Relaxed structures from a DFT study of Pt(MeCp)Me3 adsorbed on Ge(100)-(2×1), with one H on each dimer atom

They can include metastable forms and reference structures, such as a clean host or a free molecule. Learned potentials proposed many of the starting structures, and made any amorphous part.

A slab (C9Ge56H40Pt), relaxed in r2SCAN+rVV10 with the first 32 atoms held:
106
Lattice="11.3135 0 0 0 11.3135 0 0 0 32" pbc="T T F"
H 3.677 0.849 5.007
H 9.331 0.846 5
H 4.808 1.98 5.007
H 10.467 1.982 5
H 0.846 3.674 5
H 6.505 3.677 5.007
H 1.982 4.811 5
H 7.637 4.808 5.007
H 3.674 6.503 5
H 9.334 6.505 5.007
H 4.811 7.639 5
H 10.465 7.637 5.007
H 0.849 9.334 5.007
H 6.503 9.331 5
H 1.98 10.465 5.007
H 7.639 10.467 5
Ge 2.828 0 5.937
Ge 8.485 0 5.937
Ge 0 2.828 5.937
Ge 5.657 2.828 5.937
Ge 2.828 5.657 5.937
Ge 8.485 5.657 5.937
Ge 0 8.485 5.937
Ge 5.657 8.485 5.937
Ge 1.414 1.414 7.352
Ge 7.071 1.414 7.352
Ge 4.243 4.243 7.352
Ge 9.899 4.243 7.352
Ge 1.414 7.071 7.352
Ge 7.071 7.071 7.352
Ge 4.243 9.899 7.352
Ge 9.899 9.899 7.352
Ge 11.29 0.022 8.758
Ge 2.808 2.849 8.759
Ge 8.507 2.805 8.756
Ge 0.021 5.634 8.758
Ge 5.636 5.677 8.758
Ge 2.853 8.462 8.754
Ge 8.464 8.507 8.76
Ge 5.68 11.29 8.758
Ge 4.245 1.411 10.084
Ge 7.07 4.237 10.083
Ge 9.899 7.07 10.087
Ge 1.417 9.898 10.076
Ge 9.893 1.411 10.253
Ge 1.412 4.24 10.252
Ge 4.244 7.071 10.251
Ge 7.073 9.9 10.257
Ge 5.664 2.817 11.449
Ge 8.483 5.651 11.444
Ge 0.007 8.487 11.44
Ge 2.827 11.31 11.44
Ge 8.484 0 11.723
Ge 11.308 2.824 11.709
Ge 2.829 5.657 11.705
Ge 5.657 8.485 11.713
Ge 1.49 1.326 12.993
Ge 6.987 1.49 13.027
Ge 4.323 4.158 12.987
Ge 9.813 4.318 13.001
Ge 7.154 6.985 13.001
Ge 1.337 7.15 12.997
Ge 9.991 9.817 12.998
Ge 4.157 9.98 13
Ge 3.343 2.306 14.246
Ge 10.787 6.181 14.25
Ge 9.032 7.948 14.238
Ge 5.099 0.539 14.263
Ge 7.953 3.362 14.274
Ge 6.178 5.119 14.255
Ge 2.301 9.009 14.261
Ge 0.539 10.777 14.263
H 7.777 10.543 15.624
H 5.423 0.169 15.717
H 2.967 2.685 15.689
H 8.335 3.01 15.722
H 5.772 5.484 15.694
H 11.155 5.813 15.699
H 8.659 8.331 15.672
H 2.684 8.63 15.704
H 0.185 11.162 15.709
H 6.21 8.017 16.121
H 9.229 11.181 16.425
C 8.161 10.993 16.543
H 7.65 0.629 16.715
H 8.2 6.262 16.752
C 6.259 8.197 17.185
H 10.047 8.563 17.386
H 4.809 9.887 17.481
C 7.936 6.305 17.81
C 5.522 9.197 17.904
H 10.412 10.2 17.972
H 7.428 5.369 18.058
C 7.056 7.47 18.106
Pt 7.793 9.703 18.111
C 9.814 9.307 18.153
H 8.86 6.346 18.391
H 9.127 0.571 18.836
H 10.067 8.906 19.137
C 8.294 0.018 19.268
H 7.426 0.676 19.334
C 5.87 9.08 19.271
C 6.829 8.036 19.406
H 5.5 9.703 20.072
H 7.272 7.689 20.328
H 8.57 10.987 20.266

A slab (C9Ge56H40Pt), relaxed in r2SCAN+rVV10 with the first 32 atoms held:
106
Lattice="11.3135 0 0 0 11.3135 0 0 0 32" pbc="T T F"
H 3.677 0.849 5.007
H 9.331 0.846 5
H 4.808 1.98 5.007
H 10.467 1.982 5
H 0.846 3.674 5
H 6.505 3.677 5.007
H 1.982 4.811 5
H 7.637 4.808 5.007
H 3.674 6.503 5
H 9.334 6.505 5.007
H 4.811 7.639 5
H 10.465 7.637 5.007
H 0.849 9.334 5.007
H 6.503 9.331 5
H 1.98 10.465 5.007
H 7.639 10.467 5
Ge 2.828 0 5.937
Ge 8.485 0 5.937
Ge 0 2.828 5.937
Ge 5.657 2.828 5.937
Ge 2.828 5.657 5.937
Ge 8.485 5.657 5.937
Ge 0 8.485 5.937
Ge 5.657 8.485 5.937
Ge 1.414 1.414 7.352
Ge 7.071 1.414 7.352
Ge 4.243 4.243 7.352
Ge 9.899 4.243 7.352
Ge 1.414 7.071 7.352
Ge 7.071 7.071 7.352
Ge 4.243 9.899 7.352
Ge 9.899 9.899 7.352
Ge 11.292 0.022 8.756
Ge 8.51 2.805 8.758
Ge 2.806 2.851 8.758
Ge 0.022 5.633 8.76
Ge 5.634 5.678 8.755
Ge 2.851 8.463 8.758
Ge 8.465 8.506 8.759
Ge 5.678 11.291 8.759
Ge 4.24 1.415 10.085
Ge 7.07 4.242 10.078
Ge 9.9 7.069 10.087
Ge 1.415 9.901 10.082
Ge 9.906 1.415 10.254
Ge 1.413 4.239 10.257
Ge 4.242 7.067 10.251
Ge 7.074 9.899 10.253
Ge 2.823 0.005 11.448
Ge 5.66 2.828 11.441
Ge 8.482 5.652 11.445
Ge 0.003 8.487 11.444
Ge 8.492 0.002 11.709
Ge 0.003 2.825 11.725
Ge 2.829 5.653 11.714
Ge 5.658 8.481 11.706
Ge 1.499 1.33 13.024
Ge 6.997 1.498 12.994
Ge 4.328 4.156 13.002
Ge 9.811 4.321 13.005
Ge 7.15 6.987 13
Ge 1.332 7.152 13.001
Ge 9.986 9.819 13.001
Ge 4.163 9.977 12.988
Ge 5.144 0.516 14.244
Ge 10.77 6.192 14.244
Ge 3.387 2.28 14.258
Ge 7.947 3.36 14.267
Ge 6.185 5.128 14.263
Ge 9.013 7.958 14.253
Ge 2.307 9.015 14.256
Ge 0.533 10.773 14.273
H 0.678 3.545 15.582
H 5.519 0.139 15.688
H 3.057 2.639 15.712
H 8.302 2.978 15.713
H 5.802 5.507 15.706
H 11.15 5.815 15.679
H 8.645 8.329 15.702
H 2.709 8.646 15.695
H 0.15 11.121 15.721
H 2.327 6.041 16.094
H 10.581 2.897 16.447
C 0.344 3.062 16.504
H 0.846 2.098 16.602
H 0.381 7.773 16.891
C 2.328 5.816 17.151
H 3.791 4.119 17.309
H 9.831 5.32 17.412
C 3.098 4.789 17.792
C 0.689 7.684 17.933
Pt 0.834 4.277 18.098
C 1.579 6.507 18.139
H 9.532 3.777 18.238
C 10.134 4.685 18.248
H 1.208 8.608 18.204
H 11.104 7.616 18.549
H 10.876 2.052 18.804
H 1.283 1.962 19.231
C 0.402 2.607 19.221
C 2.815 4.848 19.178
H 9.961 5.213 19.188
C 1.869 5.889 19.403
H 3.222 4.193 19.933
H 0.159 2.914 20.239
H 1.472 6.196 20.358

A slab (C9Ge56H40Pt), relaxed in r2SCAN+rVV10 with the first 32 atoms held:
106
Lattice="11.3135 0 0 0 11.3135 0 0 0 32" pbc="T T F"
H 3.677 0.849 5.007
H 9.331 0.846 5
H 4.808 1.98 5.007
H 10.467 1.982 5
H 0.846 3.674 5
H 6.505 3.677 5.007
H 1.982 4.811 5
H 7.637 4.808 5.007
H 3.674 6.503 5
H 9.334 6.505 5.007
H 4.811 7.639 5
H 10.465 7.637 5.007
H 0.849 9.334 5.007
H 6.503 9.331 5
H 1.98 10.465 5.007
H 7.639 10.467 5
Ge 2.828 0 5.937
Ge 8.485 0 5.937
Ge 0 2.828 5.937
Ge 5.657 2.828 5.937
Ge 2.828 5.657 5.937
Ge 8.485 5.657 5.937
Ge 0 8.485 5.937
Ge 5.657 8.485 5.937
Ge 1.414 1.414 7.352
Ge 7.071 1.414 7.352
Ge 4.243 4.243 7.352
Ge 9.899 4.243 7.352
Ge 1.414 7.071 7.352
Ge 7.071 7.071 7.352
Ge 4.243 9.899 7.352
Ge 9.899 9.899 7.352
Ge 11.292 0.021 8.758
Ge 8.508 2.804 8.755
Ge 2.807 2.85 8.76
Ge 0.022 5.636 8.758
Ge 5.634 5.68 8.758
Ge 2.851 8.463 8.756
Ge 8.462 8.507 8.761
Ge 5.678 11.292 8.759
Ge 4.243 1.413 10.087
Ge 7.07 4.239 10.077
Ge 9.9 7.072 10.086
Ge 1.418 9.9 10.083
Ge 9.897 1.412 10.251
Ge 1.415 4.245 10.255
Ge 4.242 7.074 10.253
Ge 7.068 9.9 10.257
Ge 5.657 2.831 11.446
Ge 8.485 5.647 11.438
Ge 0.005 8.488 11.445
Ge 2.833 11.309 11.45
Ge 8.483 0.001 11.715
Ge 11.311 2.826 11.706
Ge 2.83 5.663 11.714
Ge 5.652 8.488 11.719
Ge 1.492 1.332 12.993
Ge 6.987 1.5 13.006
Ge 4.327 4.167 13.002
Ge 9.817 4.318 12.998
Ge 7.153 6.981 12.988
Ge 1.334 7.158 13.007
Ge 9.981 9.815 13
Ge 4.157 9.982 13.023
Ge 9.023 7.933 14.233
Ge 5.116 0.55 14.265
Ge 3.348 2.308 14.252
Ge 7.956 3.359 14.268
Ge 6.191 5.128 14.265
Ge 10.787 6.178 14.253
Ge 2.285 9.023 14.281
Ge 0.522 10.795 14.264
H 5.492 0.216 15.717
H 2.969 2.682 15.696
H 8.334 2.979 15.711
H 5.815 5.513 15.707
H 11.153 5.805 15.699
H 8.653 8.305 15.671
H 2.652 8.642 15.726
H 0.138 11.205 15.696
H 6.308 8.722 15.926
H 8.2 10.656 15.998
H 10.819 8.688 16.537
H 5.02 9.379 16.935
C 6.008 8.911 16.959
C 7.995 10.592 17.057
H 8.097 6.896 17.36
H 5.903 7.95 17.466
C 10.931 8.784 17.62
C 6.985 9.794 17.657
H 0.241 9.653 17.839
H 9.479 0.71 17.947
H 9.699 6.504 18.018
H 0.11 7.89 18.002
C 8.672 0.008 18.09
C 8.767 7.036 18.212
Pt 9.075 9.057 18.476
H 8.301 6.622 19.109
C 7.046 10.014 19.071
C 8.075 10.971 19.323
H 6.389 9.572 19.804
H 10.51 7.518 20.099
C 10.028 8.488 20.209
H 8.368 0.027 20.294
H 10.781 9.236 20.465
H 9.283 8.428 21.005

A slab (C9Ge56H40Pt), relaxed in r2SCAN+rVV10 with the first 32 atoms held:
106
Lattice="11.3135 0 0 0 11.3135 0 0 0 32" pbc="T T F"
H 3.677 0.849 5.007
H 9.331 0.846 5
H 4.808 1.98 5.007
H 10.467 1.982 5
H 0.846 3.674 5
H 6.505 3.677 5.007
H 1.982 4.811 5
H 7.637 4.808 5.007
H 3.674 6.503 5
H 9.334 6.505 5.007
H 4.811 7.639 5
H 10.465 7.637 5.007
H 0.849 9.334 5.007
H 6.503 9.331 5
H 1.98 10.465 5.007
H 7.639 10.467 5
Ge 2.828 0 5.937
Ge 8.485 0 5.937
Ge 0 2.828 5.937
Ge 5.657 2.828 5.937
Ge 2.828 5.657 5.937
Ge 8.485 5.657 5.937
Ge 0 8.485 5.937
Ge 5.657 8.485 5.937
Ge 1.414 1.414 7.352
Ge 7.071 1.414 7.352
Ge 4.243 4.243 7.352
Ge 9.899 4.243 7.352
Ge 1.414 7.071 7.352
Ge 7.071 7.071 7.352
Ge 4.243 9.899 7.352
Ge 9.899 9.899 7.352
Ge 11.292 0.022 8.758
Ge 8.507 2.807 8.76
Ge 2.806 2.851 8.756
Ge 0.023 5.634 8.758
Ge 5.636 5.678 8.759
Ge 2.851 8.463 8.76
Ge 8.461 8.507 8.755
Ge 5.678 11.292 8.758
Ge 4.243 1.419 10.083
Ge 7.07 4.243 10.088
Ge 9.897 7.07 10.078
Ge 1.415 9.9 10.086
Ge 9.902 1.415 10.255
Ge 1.417 4.242 10.253
Ge 4.243 7.068 10.257
Ge 7.069 9.898 10.251
Ge 2.831 0.006 11.444
Ge 8.488 5.658 11.446
Ge 11.306 8.485 11.439
Ge 5.653 2.832 11.45
Ge 0.007 2.83 11.715
Ge 2.831 5.652 11.718
Ge 5.658 8.483 11.715
Ge 8.484 11.311 11.707
Ge 1.501 1.333 13.008
Ge 6.989 1.492 12.995
Ge 4.325 4.157 13.023
Ge 9.823 4.326 13.002
Ge 7.157 6.987 13.006
Ge 1.325 7.152 12.99
Ge 9.976 9.817 12.999
Ge 4.158 9.981 12.998
Ge 2.279 9.022 14.234
Ge 5.137 0.521 14.264
Ge 3.366 2.285 14.281
Ge 7.964 3.349 14.254
Ge 6.205 5.117 14.266
Ge 10.784 6.191 14.266
Ge 9.016 7.956 14.268
Ge 0.522 10.785 14.254
H 5.544 0.135 15.696
H 2.985 2.653 15.726
H 8.34 2.97 15.697
H 5.87 5.493 15.718
H 11.17 5.814 15.708
H 8.636 8.333 15.711
H 2.656 8.652 15.671
H 0.15 11.154 15.7
H 3.038 6.308 16.023
H 4.989 8.197 16.035
H 3.002 10.838 16.551
H 3.758 5.036 17.009
C 3.266 6.011 17.049
C 4.931 8.014 17.098
H 1.258 8.092 17.371
H 2.324 5.883 17.585
C 3.117 10.959 17.631
C 4.145 7.009 17.723
H 3.993 0.267 17.83
H 2.232 0.147 18.023
H 6.352 9.529 17.951
H 0.849 9.713 17.97
C 5.659 8.718 18.114
C 1.377 8.788 18.205
Pt 3.392 9.109 18.501
C 4.37 7.101 19.134
H 0.945 8.349 19.106
C 5.32 8.144 19.361
H 3.937 6.455 19.882
H 1.816 10.528 20.101
C 2.794 10.065 20.222
H 5.691 8.46 20.324
H 3.526 10.832 20.479
H 2.741 9.324 21.022
